Relaxed crystal structures

TiAl (P4/mmm), relaxed in r2SCAN:
{"group": "P4/mmm", "cell": {"a": 2.81, "c": 4.075}, "sites": [["Ti", "1a", 0, 0, 0], ["Al", "1d", 0.5, 0.5, 0.5]]}
